Relaxed structures: amorphous Si54Al26La20 oxide

A learned potential made each cell by melting and quenching, and DFT then relaxed it at 0 K.

A cell of the glass, with its volume free (Al9La7O62Si19), relaxed in r2SCAN+rVV10:
97
Lattice="10.9268 0 0 0 10.9268 0 0 0 10.9268" pbc="T T T"
O 5.919 1.478 0.004
Al 3.873 4.244 0.016
O 2.743 5.553 0.013
O 7.376 10.094 0.043
O 0.589 7.021 0.159
La 7.244 3.607 0.443
O 8.43 5.731 0.601
O 2.892 8.414 0.576
Si 1.233 8.463 0.59
O 0.62 4.334 0.971
O 8.165 8.137 1.32
O 0.807 1.191 1.368
O 5.615 8.665 1.356
O 4.934 3.896 1.478
Si 7.089 9.365 1.475
Si 4.03 8.751 1.718
Si 8.532 6.642 1.914
O 3.758 10.344 1.973
O 0.833 8.773 2.148
O 2.782 2.904 2.333
O 8.386 3.054 2.293
Al 1.463 4.077 2.493
O 9.971 6.87 2.628
O 7.434 10.309 2.695
Si 4.294 3.19 2.809
Si 0.502 1.421 2.916
O 1.923 5.71 2.926
O 7.466 6.227 3.053
O 3.866 8.004 3.152
O 5.107 1.859 3.325
Si 10.759 8.15 3.252
O 9.866 1.025 3.414
O 0.4 2.988 3.375
Si 8.892 2.436 3.655
O 9.836 9.267 3.948
Al 8.558 10.578 4.027
O 1.467 0.702 4.072
O 4.164 4.15 4.132
La 3.728 10.429 4.263
O 7.795 1.431 4.357
Si 1.641 6.164 4.435
O 0.707 7.535 4.513
O 6.748 8.373 4.458
Si 7.164 6.809 4.554
Al 4.497 7.301 4.683
Al 6.136 1.602 4.759
O 9.263 3.508 4.817
O 5.775 6.12 5.039
O 0.986 4.917 5.155
O 2.993 6.561 5.319
O 5.735 0.025 5.358
O 3.26 2.044 5.38
Si 1.803 1.346 5.594
Si 4.159 3.424 5.602
Al 10.821 3.683 5.642
O 8.387 6.553 5.574
O 4.669 8.81 5.552
O 8.051 9.988 5.666
O 5.715 2.937 5.846
Si 6.385 9.444 5.785
O 0.633 2.195 6.184
O 2.284 10.917 6.361
La 9.724 8.43 6.5
La 7.782 4.395 6.711
O 3.486 4.221 6.782
Al 3.001 5.871 7.011
O 10.314 4.411 7.177
O 8.521 2.377 7.301
O 6.378 8.961 7.353
O 1.41 6.25 7.553
O 0.694 9.54 7.761
O 4.357 6.483 7.874
Si 2.171 10.235 7.888
Si 0.049 5.582 8.077
O 3.35 9.185 8.089
O 9.801 6.667 8.231
O 6.978 5.742 8.441
Al 5.023 8.893 8.503
Si 8.744 1.667 8.701
O 9.18 9.194 8.658
O 7.458 0.702 8.892
O 2.082 0.469 9.029
O 10.144 0.811 8.959
Si 5.47 6.108 8.971
Al 10.614 10.04 9.133
O 0.471 4.883 9.523
O 5.191 10.365 9.546
O 5.67 7.61 9.633
La 8.152 7.536 9.71
O 8.9 2.76 9.925
O 5.202 4.857 9.978
Si 6.506 0.233 10.077
La 0.526 2.408 10.237
O 2.94 2.854 10.417
O 0.55 9.561 10.579
La 3.546 0.743 10.902
Si 1.152 5.514 10.902

A cell of the glass, with its volume free (Al9La7O62Si19), relaxed in r2SCAN+rVV10:
97
Lattice="11.0934 0 0 0 11.0934 0 0 0 11.0934" pbc="T T T"
Al 0.845 0.391 0.012
O 8.717 6.57 0.014
O 0.229 7.13 0.037
O 9.723 4.39 0.303
O 5.197 5.805 0.484
Si 10.195 2.882 0.798
Si 11.005 8.549 0.857
O 6.864 9.5 0.882
La 2.604 6.681 1.001
O 9.019 10.982 0.95
O 2.025 0.747 1.213
La 2.845 3.048 1.168
Al 8.794 5.51 1.384
O 8.812 2.42 1.598
O 4.544 10.436 1.647
O 0.247 3.121 1.912
O 9.768 8.514 1.873
O 1.255 8.595 1.86
Si 5.716 5.642 1.989
Si 6.063 10.323 2.044
Si 8.483 0.915 2.072
O 7.258 5.206 2.169
Al 3.188 0.138 2.341
O 6.9 0.619 2.318
O 1.795 5.077 2.359
O 5.379 7.121 2.619
O 9.853 5.563 2.764
O 4.766 4.609 2.873
Al 0.239 4.546 2.982
O 3.726 1.596 3.147
O 9.357 0.499 3.398
Si 1.667 8.934 3.397
O 6.264 9.474 3.45
O 2.634 7.619 3.596
O 2.487 10.259 3.563
Si 5.934 7.944 3.897
La 9.124 8.839 4.014
O 7.339 7.378 4.43
O 0.423 8.951 4.434
O 10.778 4.006 4.569
Si 4.683 4.594 4.569
La 8.352 4.633 4.578
Si 3.396 1.894 4.722
O 1.879 2.357 4.787
Si 9.061 1.095 4.921
O 8.134 2.375 4.863
O 4.385 3.124 5.097
O 3.485 5.599 5.061
Si 3.213 7.189 5.058
O 4.769 7.847 5.074
O 6.06 5.125 5.183
Al 0.416 2.77 5.53
O 8.445 10.757 5.509
O 10.444 1.348 5.729
O 3.656 0.687 5.765
O 2.176 7.704 6.155
Al 0.669 8.649 6.209
O 10.118 7.927 6.282
O 6.038 0.055 6.441
O 8.358 5.927 6.629
Si 7.436 10.438 6.792
O 10.973 5.648 6.946
Si 4.5 11.023 6.918
La 6.204 6.886 6.985
O 7.371 8.87 6.998
Si 9.708 6.625 7.164
O 4.077 9.514 7.24
O 0.544 3.136 7.271
O 0.767 9.837 7.45
O 8.115 0.265 7.945
Si 0.699 4.634 7.912
O 2.234 5.132 7.906
La 10.734 0.995 8.27
O 4.223 0.637 8.397
O 3.87 3.241 8.465
O 4.634 5.766 8.709
O 6.239 2.211 8.786
O 9.517 6.881 8.79
La 2.562 9.594 8.943
Si 3.403 4.71 8.951
Si 7.608 1.404 9.073
Si 4.655 2.023 9.202
O 8.934 2.258 9.157
O 0.114 4.755 9.385
O 6.571 7.342 9.382
O 1.507 0.48 9.491
Al 8.209 7.631 9.81
O 8.664 9.267 10.039
Al 5.07 6.8 10.09
O 7.197 0.421 10.319
Al 10.263 5.884 10.284
O 3.688 7.846 10.358
O 2.883 4.765 10.503
O 4.291 2.062 10.757
O 10.819 1.753 10.926
O 0.247 9.825 11.018
Si 7.953 10.278 11.031

A cell of the glass, with its volume free (Al9La7O62Si19), relaxed in r2SCAN+rVV10:
97
Lattice="11.1304 0 0 0 11.1304 0 0 0 11.1304" pbc="T T T"
O 2.801 2.877 0.077
Si 0.738 6.526 0.685
O 7.309 4.24 0.826
O 3.917 9.045 0.9
O 0.76 4.904 0.989
O 2.229 7.087 1.051
O 5.416 6.463 1.472
O 10.709 7.242 1.511
La 9.552 3.994 1.598
O 1.34 0.949 1.663
O 8.829 1.705 1.656
O 8.05 8.785 1.697
La 5.027 4.08 1.782
O 3.856 0.862 1.949
Si 2.875 8.36 1.911
O 10.305 10.217 2.051
O 6.109 2.122 2.155
Al 9.734 8.525 2.188
O 1.733 9.45 2.167
O 5.977 10.614 2.188
Si 2.506 1.529 2.641
Al 9.233 0.384 2.726
Si 5.31 0.854 2.736
Si 7.113 9.547 2.774
Al 0.68 10.764 2.846
Si 5.287 7.123 2.947
O 2.734 3.07 2.999
O 3.697 7.569 3.098
O 10.934 3.703 3.432
O 6.217 8.342 3.452
O 10.673 0.963 3.644
O 8.03 10.592 3.611
O 2.123 0.526 3.928
O 5.563 5.772 3.885
O 9.88 8.092 3.871
O 4.964 1.182 4.301
Si 10.634 2.413 4.386
O 0.579 9.845 4.635
O 9.047 2.516 4.688
La 1.655 4.673 4.737
O 3.131 9.382 4.821
O 1.097 7.28 4.974
Si 10.959 8.353 5.004
O 4.389 3.768 5.073
Si 2.07 10.516 5.149
Si 4.884 5.343 5.349
O 3.505 6.186 5.284
Si 5.149 2.331 5.465
O 6.676 2.805 5.479
Al 2.76 7.784 5.458
O 0.568 2.626 5.574
Si 8.16 2.554 6.038
O 10.282 8.393 6.462
O 1.935 0.07 6.559
O 5.756 5.555 6.632
O 8.322 1.258 6.918
O 4.608 1.802 6.867
O 8.664 3.863 6.861
O 2.072 4.578 6.996
O 7.906 7.286 7.136
O 2.877 8.181 7.119
O 4.637 10.306 7.348
La 1.732 2.026 7.539
Si 9.044 8.34 7.542
Al 6.438 6.672 7.795
O 8.483 9.796 7.835
Si 4.007 8.959 7.927
Al 5.052 0.63 8.122
O 5.271 7.931 8.204
Al 8.171 0.25 8.301
Si 9.365 3.857 8.309
O 10.439 2.604 8.402
O 10.103 5.284 8.448
Si 2.525 4.801 8.544
O 3.622 3.529 8.688
O 6.583 0.651 8.981
O 9.682 7.839 8.971
O 3.177 6.038 9.273
O 1.3 4.121 9.372
O 3.44 9.274 9.443
O 3.924 1.134 9.497
O 8.258 3.624 9.5
O 6.533 6.017 9.464
O 0.843 0.848 9.559
Si 10.121 6.443 9.6
O 9.184 0.796 9.743
Si 10.578 1.632 9.76
Si 3.932 2.696 10.034
O 0.465 6.702 10.231
Al 7.604 5.051 10.401
La 4.585 7.334 10.425
O 5.304 3.124 10.728
O 9.148 5.842 10.777
O 10.791 2.688 11.016
Al 1.2 3.606 11.004
La 2.556 10.763 10.957
La 7.256 1.767 11.07

A cell of the glass, with its volume free (Al9La7O62Si19), relaxed in r2SCAN+rVV10:
97
Lattice="10.9452 0 0 0 10.9452 0 0 0 10.9452" pbc="T T T"
O 7.291 3.832 0.005
Al 9.104 3.745 0.069
La 3.176 4.718 0.098
O 7.196 6.433 0.095
O 1.186 3.377 0.164
Si 0.54 2.012 0.616
Al 7.32 8.056 0.567
O 9.739 2.179 0.69
O 1.517 9.506 0.684
O 9.633 5.136 0.834
Al 6.112 2.842 0.967
Al 1.91 7.772 1.237
O 5.727 8.403 1.17
Si 9.771 6.655 1.426
O 7.232 1.662 1.505
O 3.243 6.526 1.836
Si 8.76 1.403 1.896
O 5.396 4.148 1.873
O 0.335 7.17 1.857
O 8.587 7.894 1.901
O 0.988 1.342 1.963
O 4.506 10.704 2.031
O 9.213 10.833 1.993
Si 5.443 9.456 2.309
Al 8.532 9.456 2.798
O 2.329 8.446 2.878
La 2.407 10.84 2.957
O 9.158 2.331 3.135
O 9.617 5.979 3.137
O 6.834 9.829 3.157
Si 3.721 7.19 3.291
Si 5.654 4.685 3.369
O 4.667 8.596 3.561
O 7.267 4.585 3.727
O 5.07 6.145 3.65
Si 8.656 5.284 4.219
La 0.58 7.522 4.219
O 4.772 3.617 4.262
O 9.497 9.355 4.261
Al 10.247 2.37 4.414
O 3.965 0.947 4.601
O 1.059 2.288 4.577
O 2.806 6.745 4.584
O 0.931 10.008 4.797
O 9.764 4.089 4.999
Si 4.379 2.366 5.184
Si 10.371 10.354 5.204
La 5.517 9.989 5.341
O 9.885 0.963 5.439
O 8.413 6.293 5.416
O 0.842 5.712 5.843
O 5.686 2.066 6.141
Si 1.591 2.322 6.094
O 3.095 2.985 6.087
O 7.519 9.1 6.24
Si 10.719 4.66 6.3
O 4.933 7.72 6.384
La 3.403 5.665 6.503
O 5.667 4.673 6.776
O 10.082 9.865 6.784
O 0.437 3.245 6.869
O 1.506 0.987 7.017
La 6.937 6.834 7.039
O 7.917 3.213 7.116
O 3.983 10.19 7.116
Si 6.246 3.221 7.166
Si 8.598 9.451 7.35
O 9.732 5.12 7.483
Al 4.351 8.614 7.83
Al 2.856 0.267 7.963
O 2.972 7.602 8.108
La 10.188 1.065 8.218
Si 8.664 4.171 8.206
O 8.88 8.13 8.294
O 8.111 10.714 8.259
O 2.224 5.266 8.646
O 0.387 7.33 8.611
O 3.533 1.665 8.708
O 5.933 2.742 8.658
O 5.889 8.71 8.652
O 7.592 5.196 8.845
Si 1.874 6.802 9.01
O 2.155 10.142 9.115
O 9.396 3.241 9.303
Si 10.12 8.065 9.409
Al 6.753 10.037 9.444
Si 4.92 1.756 9.499
O 10.593 9.646 9.605
O 5.662 0.37 9.699
O 5.108 5.213 9.875
Si 6.642 5.215 10.241
O 0.596 0.872 10.325
Si 1.066 10.201 10.272
O 2.099 6.981 10.593
O 7.787 9.445 10.649
O 9.774 7.355 10.766
O 4.706 2.498 10.934

A cell of the glass, with its volume free (Al9La7O62Si19), relaxed in r2SCAN+rVV10:
97
Lattice="11.0236 0 0 0 11.0236 0 0 0 11.0236" pbc="T T T"
O 1.189 3.635 0.135
Al 6.023 10.021 0.324
O 3.329 6.701 0.398
O 9.294 4.598 0.6
Al 0.006 4.814 0.658
Si 1.409 2.226 0.879
Si 7.748 4.979 0.909
O 2.879 1.595 0.991
Si 4.053 7.913 1.104
O 6.745 3.798 1.494
O 11.022 8.311 1.489
O 2.997 9.031 1.763
O 6.203 10.532 1.93
O 7.778 6.103 2.08
O 5.129 7.439 2.156
O 0.611 2.344 2.328
O 8.618 0.69 2.431
O 0.241 5.129 2.368
Si 7.128 0.364 2.917
Al 6.557 7.015 2.937
Si 6.356 3.347 3.028
La 9.934 7.116 3.116
O 1.936 11.015 3.122
O 6.192 1.724 3.18
O 7.604 8.299 3.343
Si 2.799 9.659 3.272
Al 0.645 3.802 3.378
La 10.557 0.146 3.482
O 4.906 3.835 3.626
O 7.549 3.861 3.995
O 3.129 6.162 4.025
O 1.935 8.589 4.12
O 4.176 10.011 4.051
La 3.691 1.5 4.177
O 2.169 3.454 4.393
O 6.136 6.036 4.394
O 9.612 9.251 4.447
O 7.241 10.663 4.408
Si 7.996 9.226 4.601
Al 4.476 5.252 4.674
O 0.533 6.599 4.826
Si 2.06 7.103 4.781
O 8.753 6.046 4.908
O 10.887 3.854 5.001
Si 7.436 5.126 5.032
O 10.104 0.869 5.621
Si 1.307 3.656 5.774
O 7.423 8.491 5.922
O 2.74 0.163 6.011
O 4.056 2.495 6.285
O 2.687 7.378 6.276
O 4.351 5.332 6.43
La 4.15 9.318 6.375
O 7.171 4.67 6.515
O 1.088 2.246 6.609
La 10.211 6.014 6.708
Si 10.518 1.773 6.818
O 1.553 4.856 6.811
Al 1.781 0.427 7.426
O 9.599 2.955 7.375
Al 2.942 5.878 7.382
Si 7.28 8.296 7.536
O 10.991 7.972 7.635
O 5.13 0.336 7.709
Si 4.135 1.729 7.654
O 5.709 8.363 7.835
O 7.925 6.892 8.088
O 8.28 9.457 8.099
O 2.052 9.789 8.117
O 0.054 0.809 8.167
La 5.856 4.849 8.374
Si 1.215 8.423 8.49
O 2.831 1.298 8.551
O 2.244 7.152 8.683
O 5.188 2.437 8.761
Si 9.057 3.469 8.863
O 9.629 5.01 8.939
O 3.439 5.097 8.968
O 7.499 0.684 9.05
Si 5.932 0.983 9.057
O 7.516 3.417 9.096
Si 8.233 10.281 9.469
Al 8.601 6.336 9.631
Si 10.558 1.016 9.775
O 9.864 2.441 9.857
O 9.684 10.732 10.027
Al 2.481 6.055 10.095
O 0.909 8.793 10.093
O 5.287 0.346 10.397
O 9.564 7.497 10.44
O 7.219 5.7 10.551
O 7.445 9.49 10.588
La 2.92 10.731 10.697
O 0.75 6.235 10.813
O 0.719 1.01 10.896
Si 0.005 7.771 11.019
O 4.665 8.956 11.017

A cell of the glass, with its volume free (Al9La7O62Si19), relaxed in r2SCAN+rVV10:
97
Lattice="11.0188 0 0 0 11.0188 0 0 0 11.0188" pbc="T T T"
O 7.274 0.867 0.136
O 2.882 5.123 0.102
O 8.728 6.818 0.066
Al 5.158 7.947 0.124
O 1.778 1.432 0.284
O 10.544 2.608 0.616
O 10.526 10.914 0.622
Si 3.337 1.348 0.803
O 3.833 8.929 0.816
Si 0.33 1.229 0.971
O 8.002 9.115 0.96
O 6.264 7.045 1.089
Si 10.947 4.066 1.15
Si 7.817 7.49 1.254
O 3.799 2.75 1.426
La 5.784 4.014 1.54
Si 2.521 5.314 1.664
O 1.751 6.726 1.703
O 10.656 8.346 1.849
O 1.389 4.129 1.944
O 3.276 0.346 2.113
O 9.868 4.536 2.244
Al 3.463 9.657 2.385
O 0.46 1.203 2.605
O 6.739 2.4 2.56
O 3.8 5.21 2.604
Si 0.875 7.697 2.644
O 8.167 7.04 2.789
O 1.889 8.999 2.984
La 9.889 10.469 3.052
La 2.278 2.418 3.543
O 7.964 0.239 3.599
O 4.609 9.137 3.554
O 6.334 5.228 3.735
Si 7.57 1.784 3.776
Si 9.802 4.003 3.821
O 8.969 2.632 3.925
Si 7.626 6.14 4.066
O 0.568 7.047 4.067
O 4.588 3.216 4.337
Al 4.48 5.081 4.279
O 0.223 3.763 4.468
O 8.954 5.243 4.53
Al 1.672 9.315 4.761
O 2.403 10.888 4.781
O 4.645 6.769 4.883
Si 4.574 8.397 4.963
O 10.97 9.48 4.997
O 6.779 1.997 5.197
O 2.933 4.981 5.218
O 7.621 7.178 5.321
Si 5.252 2.334 5.529
O 2.95 8.325 5.53
La 10.057 7.494 5.728
O 4.497 0.931 5.895
O 2.221 2.115 5.891
Si 2.907 0.679 6.076
Al 3.065 6.523 6.051
O 5.581 8.968 6.065
La 1.173 3.927 6.703
Al 7.05 8.257 6.651
O 1.351 6.359 6.794
O 5.119 3.231 6.896
O 8.576 9.157 6.859
O 9.093 1.054 7.124
O 4.09 6.386 7.444
O 2.412 11.016 7.444
O 7.663 3.491 7.531
O 10.085 3.669 7.719
O 1.298 8.629 7.673
Si 8.985 2.493 7.817
Al 9.214 10.479 7.889
O 6.703 7.154 8.002
Si 6.13 3.441 8.113
Si 0.902 7.138 8.14
O 10.3 6.959 8.289
Si 1.487 10.089 8.385
Si 5.298 6.418 8.468
O 10.93 10.459 8.569
O 5.918 4.894 8.804
O 1.83 4.214 8.862
O 6.164 2.29 9.246
O 8.828 2.172 9.415
La 8.701 5.26 9.358
O 8.481 10 9.442
O 1.542 6.789 9.578
O 2.329 9.834 9.731
O 4.716 6.946 9.856
Si 1.664 5.212 10.048
Si 7.458 2.196 10.3
O 5.691 9.471 10.3
Al 3.945 10.069 10.401
O 4.203 0.72 10.648
La 10.256 8.868 10.589
Al 7.271 10.212 10.696
O 0.159 5.008 10.843
O 7.53 3.705 10.944
